Relaxed structures from a DFT study of an O vacancy near the interface of amorphous HfO2 on amorphous InGaZn4O7

They can include metastable forms and reference structures, such as a clean host or a free molecule. Learned potentials proposed many of the starting structures, and made any amorphous part.

A reaction's end (Ga11H2Hf40In11O156Zn44), relaxed in r2SCAN:
264
Lattice="11 0 0 0 11 0 0 0 26.5684" pbc="T T T"
O 4.402 8.636 0.139
O 10.959 7.151 0.593
O 2.96 6.501 0.659
In 1.436 2.585 0.853
O 6.779 8.991 0.919
O 9.717 9.524 0.871
Zn 7.366 7.137 1.139
Zn 0.137 10.828 1.055
O 6.178 5.583 1.327
Zn 5.908 1.83 1.448
Zn 2.854 8.403 1.427
O 1.88 10.019 1.381
O 5.178 0.015 1.514
O 1.272 4.546 1.515
In 7.996 10.53 1.603
O 10.849 1.617 2.029
Zn 4.423 6.047 1.969
Zn 3.323 0.115 2.113
Zn 10.233 7.977 2.247
O 7.798 1.47 2.323
O 2.619 1.911 2.469
Zn 5.529 9.177 2.498
O 5.403 3.28 2.602
O 8.903 4.167 2.696
Zn 6.929 4.41 2.71
Ga 9.292 2.4 2.784
O 8.448 7.295 2.796
O 4.218 7.843 2.87
Zn 1.44 5.278 3.255
O 3.446 5.464 3.616
O 7.039 9.975 3.578
Zn 0.988 1.901 3.714
In 3.723 3.261 3.741
O 0.115 6.604 3.804
O 10.268 9.239 3.859
O 3.993 10.585 3.962
In 9.056 5.762 4.136
Zn 5.785 0.263 4.359
O 9.963 1.918 4.522
O 1.709 3.586 4.456
Zn 8.25 8.75 4.472
O 7.1 4.891 4.647
Ga 3.609 7.103 4.577
O 2.154 8.367 4.641
Zn 10.156 10.981 4.684
O 5.015 2.058 5.015
Ga 0.308 8.068 5.04
O 1.312 0.357 5.058
Ga 2.745 10.055 5.129
Zn 6.374 3.343 5.446
O 8.229 7.222 5.688
O 5.019 7.407 5.739
Zn 1.026 4.734 5.927
O 10.023 4.991 5.905
Zn 9.56 3.085 6.115
Zn 6.455 6.127 6.078
O 8.917 10.373 6.063
O 2.392 6.126 6.303
O 6.046 10.868 6.368
Ga 1.189 1.367 6.625
O 7.772 2.428 6.727
Zn 5.473 9.006 6.734
Zn 4.699 1.316 6.763
O 5.299 4.426 6.85
Ga 7.743 0.501 6.909
O 0.457 3.006 6.931
O 3.384 9.548 6.858
Zn 10.394 9.395 7.118
O 2.864 1.173 7.394
In 9.303 6.508 7.364
Zn 3.687 5.22 7.476
Zn 2.441 7.765 7.488
O 0.122 0.251 7.643
O 7.466 5.56 7.965
In 6.559 3.633 8.413
H 1.068 6.375 8.377
O 6.432 8.403 8.379
Ga 2.699 10.515 8.443
O 5.229 1.996 8.52
O 9.552 8.345 8.614
O 7.754 0.293 8.725
Zn 0.571 3.831 8.748
O 1.54 9.08 8.716
O 10.329 5.322 8.774
O 2.549 4.158 8.903
H 1.377 6.786 8.917
O 3.731 6.894 8.864
Zn 3.309 2.367 9.211
Ga 0.209 0.865 9.385
Zn 4.731 8.448 9.509
Zn 5.809 0.526 9.615
O 4.212 10.299 9.59
In 6.655 6.445 9.666
In 7.853 9.354 9.719
O 2.015 0.77 9.814
O 10.604 2.51 9.818
O 5.326 4.824 10.051
In 0.048 8.9 10.232
O 10.11 10.782 10.332
Zn 8.312 1.366 10.408
O 7.359 3.095 10.404
In 3.314 5.502 10.458
Ga 10.211 5.878 10.497
O 8.367 6.083 10.915
O 6.053 7.982 10.913
O 4.048 2.086 11.04
O 0.556 7.038 10.998
O 6.973 10.94 11.07
Zn 5.574 3.303 11.38
O 8.99 8.776 11.429
In 3.317 10.985 11.524
Zn 8.387 4.23 11.655
O 10.399 4.508 11.74
Zn 10.758 2.581 11.774
O 1.586 9.745 11.86
O 2.282 4.58 12.071
O 3.704 6.863 12.119
Zn 2.055 7.92 12.185
Zn 9.413 10.549 12.2
O 9.089 1.537 12.292
Zn 2.728 2.658 12.4
Zn 8.268 7.376 12.547
Ga 5.148 7.938 12.622
O 4.707 9.739 12.57
Zn 6.395 10.749 12.911
O 1.015 1.792 12.97
Zn 0.569 5.403 13.067
O 5.142 3.988 13.169
O 6.535 6.997 13.444
O 3.698 0.93 13.459
O 8.171 4.062 13.574
Zn 3.486 5.111 13.609
Zn 1.024 10.848 13.69
O 6.532 1.585 13.761
O 1.369 7.087 13.771
Ga 8.271 2.227 13.859
O 9.526 6.642 13.879
O 10.202 9.94 13.854
Zn 6.478 5.056 13.997
Zn 10.729 8.091 14.337
O 7.182 9.56 14.257
O 2.946 3.198 14.39
O 10.933 4.249 14.636
Zn 4.07 10.256 14.593
Hf 4.803 2.223 14.671
O 4.517 8.203 14.701
O 2.171 9.699 14.85
Hf 1.139 2.677 14.993
O 9.319 1.5 15.185
Hf 9.28 5.236 15.346
O 3.112 5.747 15.43
Hf 2.571 7.7 15.418
Hf 8.745 10.306 15.366
Hf 6.512 7.823 15.54
O 0.989 0.837 15.596
O 7.266 5.871 15.625
O 4.757 0.677 16.016
O 5.103 3.752 16.035
O 8.463 8.333 16.124
O 8.204 3.735 16.239
O 0.646 7.912 16.158
O 7.526 0.444 16.531
O 10.261 9.975 16.607
O 1.837 3.299 16.812
Hf 1.316 10.266 16.869
O 5.377 6.565 17.015
O 5.865 9.097 17.006
Hf 3.389 4.624 17.12
O 9.819 6.012 17.121
Hf 8.725 2.041 17.235
O 2.908 8.771 17.172
Hf 6.607 4.698 17.385
Hf 10.103 8.017 17.475
Hf 5.839 0.064 17.665
O 1.945 0.687 18.085
O 10.25 3.499 18.077
Hf 4.466 7.915 18.198
O 10.162 1.011 18.292
O 7.243 2.855 18.339
O 2.971 6.222 18.308
Hf 0.908 2.295 18.528
O 4.885 4.261 18.502
O 0.343 9.379 18.648
O 7.687 5.796 18.739
O 8.754 8.662 18.924
O 7.502 0.296 18.998
O 4.723 9.875 18.971
O 5.082 1.487 19.21
O 2.314 3.796 19.223
Hf 9.568 5.1 19.19
O 0.274 6.828 19.314
Hf 9.358 10.601 19.582
O 5.641 7.42 19.836
Hf 4.184 3.226 20.098
Hf 1.841 5.669 20.088
Hf 7.207 1.989 20.325
Hf 7.664 7.692 20.312
O 8.649 3.636 20.387
Hf 1.071 8.772 20.385
O 0.63 1.99 20.529
O 2.759 7.57 20.599
O 2.392 10.307 20.583
Hf 4.353 10.968 20.563
O 10.948 4.668 20.749
O 8.985 1.124 20.85
O 8.982 6.4 20.942
O 5.895 3.415 21.115
O 10.878 10.341 21.065
O 3.333 1.664 21.2
O 3.57 5.001 21.195
O 8.349 9.517 21.293
O 6.164 0.517 21.431
Hf 10.012 2.743 21.583
Hf 4.691 7.379 21.676
Hf 1.584 0.713 21.866
O 4.713 9.444 21.896
O 10.953 7.99 22.08
O 6.711 7.985 22.173
O 1.406 5.954 22.322
Hf 10.222 5.901 22.478
O 5.739 5.883 22.647
O 7.861 2.542 22.672
Hf 6.596 10.043 22.726
Hf 9.894 9.874 22.872
O 10.837 1.161 22.957
O 1.742 3.266 22.965
Hf 6.545 4.073 22.98
O 1.63 9.738 23.039
O 10.308 3.951 23.217
Hf 2.96 4.693 23.152
O 8.281 5.499 23.448
O 3.566 7.304 23.366
Hf 1.534 7.722 23.488
O 4.628 3.49 23.638
O 8.287 10.899 23.561
O 2.349 1.009 23.816
O 8.836 8.285 23.807
Hf 7.117 7.085 24.114
O 5.736 0.606 24.24
Hf 0.551 2.479 24.497
O 10.96 6.733 24.512
O 6.054 8.897 24.512
Hf 7.763 1.518 24.664
O 10.779 9.69 24.763
Hf 4.064 1.905 24.874
Zn 9.15 4.152 24.914
O 2.461 5.698 24.866
O 7.188 3.591 24.979
O 9.55 2.115 25.114
Hf 1.842 10.447 25.055
O 5.601 6.123 25.261
O 2.146 8.419 25.307
Hf 3.921 7.183 25.476
O 2.41 2.937 25.604
Hf 9.845 8.123 25.683
O 3.678 0.046 25.774
O 0.005 4.115 25.77
O 8.19 7.009 25.93
O 0.811 0.921 26.063
Hf 5.575 10.203 26.069
O 7.306 0.4 26.323
Zn 5.921 4.422 26.28
O 5.123 2.625 26.391
Hf 1.093 5.685 26.418

A reaction's end (Ga11H2Hf40In11O156Zn44), relaxed in r2SCAN:
264
Lattice="11 0 0 0 11 0 0 0 26.5684" pbc="T T T"
O 4.396 8.613 0.071
O 2.956 6.464 0.611
O 10.965 7.13 0.578
In 1.434 2.562 0.825
O 6.751 8.968 0.893
O 9.697 9.485 0.955
Zn 0.064 10.843 1.006
Zn 7.322 7.107 1.112
O 1.848 10.02 1.184
O 6.114 5.566 1.303
Zn 2.8 8.386 1.296
Zn 5.844 1.799 1.439
O 1.309 4.515 1.462
O 5.133 10.982 1.497
In 7.95 10.506 1.606
O 10.796 1.605 1.986
Zn 4.357 5.998 1.964
Zn 3.266 0.069 2.075
O 7.721 1.446 2.308
Zn 10.223 7.93 2.281
Zn 5.485 9.159 2.447
O 2.554 1.853 2.459
O 5.28 3.26 2.557
O 8.811 4.12 2.618
Ga 9.23 2.364 2.748
Zn 6.839 4.343 2.658
O 8.4 7.276 2.761
O 4.131 7.861 2.777
Zn 1.403 5.213 3.218
O 0.045 6.505 3.636
O 6.965 9.951 3.567
Zn 0.91 1.862 3.698
In 3.641 3.226 3.739
O 3.382 5.488 3.652
O 3.874 10.538 3.938
In 8.952 5.699 4.067
O 10.233 9.104 4.055
Zn 5.668 0.214 4.355
O 1.644 3.549 4.423
Zn 8.169 8.687 4.411
O 9.904 1.865 4.474
Ga 3.572 7.197 4.474
O 6.978 4.872 4.562
O 2.048 8.305 4.726
Zn 10.117 10.916 4.699
O 4.919 2.067 5.047
O 1.246 0.387 5.108
Ga 0.23 7.736 5.095
Ga 2.64 10.029 5.157
Zn 6.252 3.385 5.469
O 8.084 7.204 5.64
O 4.92 7.431 5.683
O 9.911 4.897 5.78
Zn 0.898 4.672 5.896
Zn 6.414 6.186 5.976
Zn 9.482 3.033 6.058
O 8.809 10.543 6.066
H 0.535 9.628 6.331
O 5.96 10.863 6.353
O 2.129 5.969 6.587
Ga 1.142 1.404 6.678
O 7.683 2.481 6.72
Zn 5.304 9.005 6.746
Zn 4.569 1.224 6.768
O 3.4 9.779 6.846
Ga 7.557 0.602 6.916
O 0.363 3.023 6.948
O 5.393 4.616 6.913
H 0.808 9.341 6.967
In 9.52 6.676 7.165
O 2.786 1.261 7.502
Zn 3.69 5.267 7.473
Zn 9.682 10.076 7.723
O 0.111 0.4 7.837
O 7.819 5.498 8.042
Zn 1.707 7.186 8.067
O 6.32 8.35 8.333
O 5.319 2 8.442
In 6.653 3.681 8.4
Ga 2.66 10.425 8.473
O 8.032 0.205 8.668
Zn 0.712 3.968 8.688
O 10.944 5.795 8.695
O 9.409 8.468 8.738
O 1.469 8.988 8.809
O 2.671 4.133 8.95
O 3.505 6.846 8.967
Zn 3.348 2.348 9.191
Ga 0.323 1.034 9.546
Zn 4.63 8.333 9.466
In 6.822 6.476 9.561
O 4.185 10.218 9.623
Zn 5.549 0.724 9.844
In 7.608 9.366 9.831
O 2.096 0.716 9.902
O 10.789 2.715 9.862
O 5.463 4.888 10.05
In 10.94 8.993 10.319
Zn 8.328 1.335 10.376
O 7.45 3.104 10.388
Ga 10.34 5.952 10.431
In 3.424 5.428 10.521
O 10.191 10.953 10.457
O 8.503 6.158 10.869
O 6.076 7.976 10.854
O 6.883 0.043 11.034
O 4.216 2.046 10.987
O 0.534 7.173 11.098
Zn 5.686 3.356 11.382
O 8.911 8.937 11.493
Zn 8.469 4.291 11.609
In 3.309 10.904 11.566
O 10.464 4.604 11.714
Zn 10.805 2.681 11.825
O 1.579 9.744 11.946
O 2.348 4.53 12.097
O 3.754 6.86 12.142
Zn 2.09 7.904 12.164
O 9.108 1.623 12.289
Zn 9.453 10.663 12.282
Zn 2.828 2.61 12.402
Zn 8.355 7.411 12.538
Ga 5.205 7.933 12.596
O 4.764 9.729 12.592
Zn 6.422 10.789 12.933
O 1.062 1.805 12.966
Zn 0.579 5.452 13.089
O 5.175 4.002 13.162
O 3.75 0.945 13.421
O 6.604 7.029 13.416
O 8.207 4.111 13.534
Zn 3.503 5.096 13.643
Zn 1.061 10.852 13.71
O 6.571 1.617 13.771
O 1.423 7.092 13.787
Ga 8.302 2.281 13.868
O 9.582 6.665 13.877
O 10.236 9.959 13.891
Zn 6.514 5.093 13.957
Zn 10.783 8.113 14.344
O 7.202 9.597 14.275
O 2.987 3.182 14.414
O 10.949 4.245 14.617
Zn 4.123 10.256 14.612
Hf 4.842 2.236 14.689
O 4.561 8.196 14.718
O 2.228 9.715 14.87
Hf 1.163 2.677 14.987
O 9.348 1.519 15.18
Hf 9.299 5.249 15.328
Hf 2.619 7.705 15.419
Hf 8.774 10.315 15.39
O 3.134 5.743 15.452
Hf 6.545 7.838 15.538
O 1.014 0.84 15.601
O 7.285 5.882 15.605
O 4.789 0.67 16.002
O 5.127 3.753 16.042
O 8.497 8.337 16.119
O 8.214 3.742 16.208
O 0.686 7.934 16.159
O 7.557 0.46 16.545
O 10.287 9.979 16.636
O 1.845 3.299 16.81
Hf 1.347 10.259 16.872
O 5.411 6.57 17.013
O 5.907 9.101 17.018
Hf 3.397 4.622 17.14
O 9.84 6.011 17.097
Hf 8.755 2.064 17.225
O 2.941 8.769 17.177
Hf 6.625 4.708 17.372
Hf 10.145 8.007 17.483
Hf 5.866 0.067 17.675
O 1.97 0.679 18.094
O 10.265 3.501 18.06
Hf 4.499 7.918 18.192
O 10.174 1.013 18.294
O 7.265 2.858 18.327
O 2.992 6.226 18.32
Hf 0.92 2.284 18.52
O 4.908 4.266 18.501
O 0.399 9.352 18.65
O 7.712 5.808 18.723
O 8.789 8.658 18.92
O 7.504 0.28 19.012
O 4.734 9.879 18.97
O 5.098 1.487 19.201
O 2.33 3.796 19.205
Hf 9.592 5.106 19.177
O 0.26 6.786 19.274
Hf 9.367 10.601 19.586
O 5.653 7.413 19.832
Hf 4.198 3.221 20.089
Hf 1.84 5.661 20.085
Hf 7.222 1.993 20.321
Hf 7.682 7.684 20.295
O 8.664 3.638 20.379
Hf 1.092 8.786 20.404
O 0.641 1.983 20.516
O 2.752 7.553 20.627
O 2.411 10.304 20.636
Hf 4.371 10.97 20.568
O 10.96 4.657 20.74
O 8.995 1.129 20.841
O 8.987 6.389 20.936
O 5.907 3.418 21.102
O 10.883 10.339 21.063
O 3.351 1.667 21.197
O 3.56 4.966 21.202
O 8.363 9.514 21.287
O 6.178 0.52 21.427
Hf 10.027 2.745 21.569
Hf 4.706 7.37 21.672
Hf 1.589 0.735 21.882
O 4.744 9.434 21.88
O 10.968 7.956 22.058
O 6.736 7.968 22.155
O 1.409 5.912 22.318
Hf 10.213 5.894 22.48
O 5.747 5.877 22.631
O 7.855 2.535 22.662
Hf 6.639 10.026 22.693
O 1.707 3.168 22.896
Hf 9.944 9.861 22.897
O 10.825 1.144 22.953
Hf 6.539 4.063 22.976
Hf 2.913 4.606 23.129
O 1.522 9.718 23.074
O 10.306 3.941 23.211
O 8.283 5.481 23.442
O 3.587 7.35 23.364
Hf 1.549 7.684 23.474
O 4.617 3.466 23.612
O 8.311 10.885 23.552
O 2.353 0.953 23.826
O 8.873 8.255 23.791
Hf 7.134 7.078 24.096
O 5.739 0.597 24.223
Hf 0.521 2.457 24.492
O 10.961 6.718 24.499
O 6.099 8.897 24.483
Hf 7.754 1.496 24.648
Hf 4.058 1.873 24.848
O 2.453 5.683 24.807
O 10.732 9.721 24.846
Zn 9.134 4.138 24.909
O 7.176 3.571 24.97
O 9.535 2.103 25.114
Hf 1.827 10.413 25.107
O 5.618 6.1 25.23
O 2.116 8.373 25.306
Hf 3.932 7.138 25.437
O 2.398 2.941 25.547
O 10.987 4.106 25.749
Hf 9.848 8.1 25.695
O 3.684 0.031 25.763
O 8.184 7.001 25.922
O 0.795 0.938 26.049
Hf 5.577 10.184 26.031
O 7.305 0.369 26.305
Zn 5.899 4.395 26.262
O 5.102 2.601 26.371
Hf 1.091 5.669 26.379

A reaction's end (Ga11H2Hf40In11O156Zn44), relaxed in r2SCAN:
264
Lattice="11 0 0 0 11 0 0 0 26.5684" pbc="T T T"
O 4.404 8.624 0.114
O 2.961 6.487 0.642
O 10.956 7.125 0.562
In 1.454 2.547 0.85
O 6.786 8.984 0.89
O 9.72 9.499 0.883
Zn 0.14 10.809 1.047
Zn 7.343 7.118 1.111
O 6.166 5.561 1.304
Zn 5.88 1.809 1.448
Zn 2.847 8.391 1.383
O 1.867 9.996 1.425
O 1.305 4.513 1.49
O 5.152 10.994 1.517
In 7.997 10.521 1.586
Zn 4.409 6.007 1.945
O 10.843 1.598 2.013
Zn 3.307 0.082 2.171
Zn 10.202 7.92 2.225
O 7.777 1.452 2.311
O 2.61 1.888 2.484
Zn 5.541 9.172 2.46
O 5.359 3.276 2.576
O 8.877 4.129 2.671
Zn 6.907 4.377 2.686
Ga 9.281 2.366 2.774
O 8.41 7.261 2.777
O 4.241 7.838 2.811
Zn 1.441 5.246 3.236
O 3.442 5.478 3.628
O 7.023 9.962 3.568
Zn 0.967 1.905 3.717
In 3.704 3.255 3.748
O 0.092 6.564 3.674
O 10.223 9.152 3.907
O 3.953 10.548 4.014
In 9.032 5.721 4.109
Zn 5.749 0.223 4.374
Zn 8.197 8.694 4.432
O 9.957 1.866 4.503
O 1.696 3.596 4.452
Ga 3.676 7.148 4.501
O 7.057 4.892 4.609
O 2.171 8.315 4.631
Zn 10.186 10.921 4.717
Ga 0.344 7.995 4.942
O 5.003 2.063 5.018
O 1.311 0.394 5.074
Ga 2.688 10.029 5.185
Zn 6.355 3.358 5.451
O 8.226 7.207 5.676
O 5.031 7.405 5.71
O 9.956 4.895 5.842
Zn 0.969 4.748 5.94
Zn 9.549 3.019 6.093
Zn 6.484 6.138 6.068
O 8.865 10.44 6.069
H 0.407 9.313 6.165
H 10.953 7.125 6.286
O 5.995 10.857 6.38
O 2.296 6.08 6.464
Ga 1.195 1.401 6.645
O 7.739 2.433 6.733
Zn 4.672 1.319 6.763
Zn 5.403 8.995 6.751
Ga 7.672 0.522 6.92
O 0.466 3.039 6.934
O 5.337 4.479 6.873
O 3.345 9.503 6.888
In 9.382 6.501 7.324
Zn 10.245 9.696 7.307
O 2.859 1.146 7.415
Zn 3.689 5.205 7.487
Zn 2.278 7.662 7.623
O 0.077 0.427 7.737
O 7.574 5.527 7.986
In 6.585 3.636 8.415
O 6.4 8.363 8.364
O 5.242 2.002 8.512
Ga 2.693 10.477 8.455
O 9.522 8.418 8.595
O 7.729 0.28 8.735
Zn 0.654 3.897 8.726
O 10.621 5.532 8.736
O 1.492 9.065 8.736
O 2.619 4.137 8.931
O 3.644 6.898 8.912
Zn 3.338 2.347 9.232
Ga 0.258 0.965 9.479
Zn 4.713 8.408 9.516
Zn 5.789 0.532 9.627
In 6.71 6.444 9.642
O 4.217 10.271 9.595
In 7.795 9.343 9.737
O 2.059 0.756 9.842
O 10.699 2.629 9.864
O 5.363 4.852 10.054
In 0.015 8.928 10.249
Zn 8.298 1.351 10.432
O 7.392 3.105 10.406
O 10.135 10.853 10.365
In 3.325 5.499 10.479
Ga 10.3 5.906 10.479
O 8.441 6.109 10.872
O 6.093 7.988 10.898
O 0.607 7.09 11.004
O 4.096 2.081 11.055
O 6.959 10.952 11.086
Zn 5.605 3.324 11.381
O 9.001 8.812 11.423
In 3.342 10.98 11.538
Zn 8.427 4.263 11.637
Zn 10.777 2.641 11.816
O 10.428 4.565 11.755
O 1.601 9.768 11.888
O 2.302 4.582 12.092
O 3.735 6.872 12.128
Zn 2.082 7.935 12.172
Zn 9.438 10.583 12.215
O 9.106 1.572 12.297
Zn 2.761 2.658 12.406
Zn 8.312 7.38 12.53
Ga 5.182 7.942 12.614
O 4.732 9.737 12.576
Zn 6.404 10.765 12.932
O 1.038 1.805 12.975
Zn 0.595 5.429 13.09
O 5.161 3.998 13.172
O 6.574 7.011 13.43
O 3.721 0.929 13.467
O 8.191 4.084 13.559
Zn 3.509 5.116 13.618
Zn 1.05 10.852 13.687
O 6.552 1.6 13.771
O 1.395 7.109 13.771
Ga 8.286 2.252 13.864
O 9.551 6.658 13.879
O 10.217 9.952 13.858
Zn 6.499 5.073 13.984
Zn 10.753 8.107 14.34
O 7.195 9.572 14.267
O 2.967 3.199 14.399
O 10.946 4.254 14.637
Zn 4.091 10.258 14.603
Hf 4.821 2.229 14.68
O 4.541 8.205 14.707
O 2.192 9.709 14.861
Hf 1.154 2.681 14.993
O 9.334 1.511 15.184
Hf 9.292 5.246 15.339
O 3.123 5.751 15.433
Hf 2.592 7.707 15.417
Hf 8.763 10.314 15.371
Hf 6.532 7.832 15.538
O 1.002 0.843 15.599
O 7.278 5.879 15.618
O 4.775 0.68 16.019
O 5.116 3.758 16.038
O 8.482 8.337 16.121
O 8.211 3.741 16.225
O 0.665 7.913 16.158
O 7.545 0.449 16.535
O 10.279 9.976 16.608
O 1.847 3.304 16.812
Hf 1.333 10.269 16.869
O 5.39 6.565 17.012
O 5.887 9.097 17.01
Hf 3.399 4.629 17.122
O 9.828 6.012 17.116
Hf 8.74 2.053 17.228
O 2.923 8.775 17.173
Hf 6.615 4.704 17.378
Hf 10.122 8.016 17.475
Hf 5.855 0.064 17.667
O 1.959 0.69 18.087
O 10.258 3.501 18.069
Hf 4.48 7.917 18.192
O 10.17 1.012 18.288
O 7.253 2.857 18.332
O 2.98 6.226 18.308
Hf 0.916 2.296 18.521
O 4.896 4.265 18.5
O 0.36 9.375 18.645
O 7.696 5.804 18.734
O 8.767 8.661 18.918
O 7.506 0.291 19.002
O 4.734 9.875 18.969
O 5.093 1.488 19.206
O 2.321 3.797 19.218
Hf 9.577 5.104 19.184
O 0.274 6.82 19.3
Hf 9.365 10.601 19.575
O 5.645 7.414 19.83
Hf 4.191 3.225 20.091
Hf 1.844 5.668 20.083
Hf 7.214 1.988 20.321
Hf 7.67 7.687 20.298
O 8.655 3.636 20.382
Hf 1.08 8.774 20.385
O 0.635 1.991 20.52
O 2.76 7.566 20.601
O 2.399 10.308 20.579
Hf 4.36 10.969 20.559
O 10.953 4.665 20.741
O 8.991 1.122 20.845
O 8.985 6.397 20.936
O 5.901 3.414 21.108
O 10.882 10.341 21.057
O 3.338 1.666 21.191
O 3.573 4.996 21.19
O 8.354 9.515 21.286
O 6.168 0.516 21.427
Hf 10.017 2.742 21.574
Hf 4.695 7.373 21.668
Hf 1.586 0.717 21.855
O 4.718 9.439 21.888
O 10.957 7.982 22.066
O 6.716 7.979 22.159
O 1.409 5.943 22.312
Hf 10.221 5.895 22.474
O 5.744 5.88 22.638
O 7.859 2.535 22.665
Hf 6.603 10.035 22.713
Hf 9.897 9.868 22.861
O 10.839 1.152 22.95
O 1.735 3.248 22.95
Hf 6.546 4.068 22.973
O 1.623 9.726 23.024
Hf 2.954 4.675 23.14
O 10.306 3.943 23.21
O 8.28 5.488 23.439
O 3.569 7.3 23.358
Hf 1.536 7.709 23.474
O 4.627 3.482 23.629
O 8.289 10.89 23.555
O 2.355 0.997 23.799
O 8.841 8.271 23.79
Hf 7.118 7.078 24.097
O 5.733 0.597 24.23
Hf 0.544 2.469 24.492
O 10.957 6.722 24.488
O 6.059 8.892 24.498
Hf 7.761 1.509 24.654
O 2.459 5.686 24.849
O 10.775 9.682 24.758
Hf 4.063 1.891 24.859
Zn 9.145 4.143 24.906
O 7.187 3.58 24.971
Hf 1.84 10.435 25.03
O 9.548 2.101 25.108
O 5.603 6.111 25.245
O 2.143 8.41 25.297
Hf 3.923 7.166 25.457
O 2.404 2.924 25.59
Hf 9.847 8.106 25.666
O 3.671 0.032 25.761
O 10.994 4.106 25.755
O 8.189 6.998 25.914
O 0.814 0.901 26.053
Hf 5.57 10.195 26.051
O 7.297 0.392 26.313
Zn 5.914 4.402 26.264
O 5.118 2.604 26.379
Hf 1.096 5.658 26.405
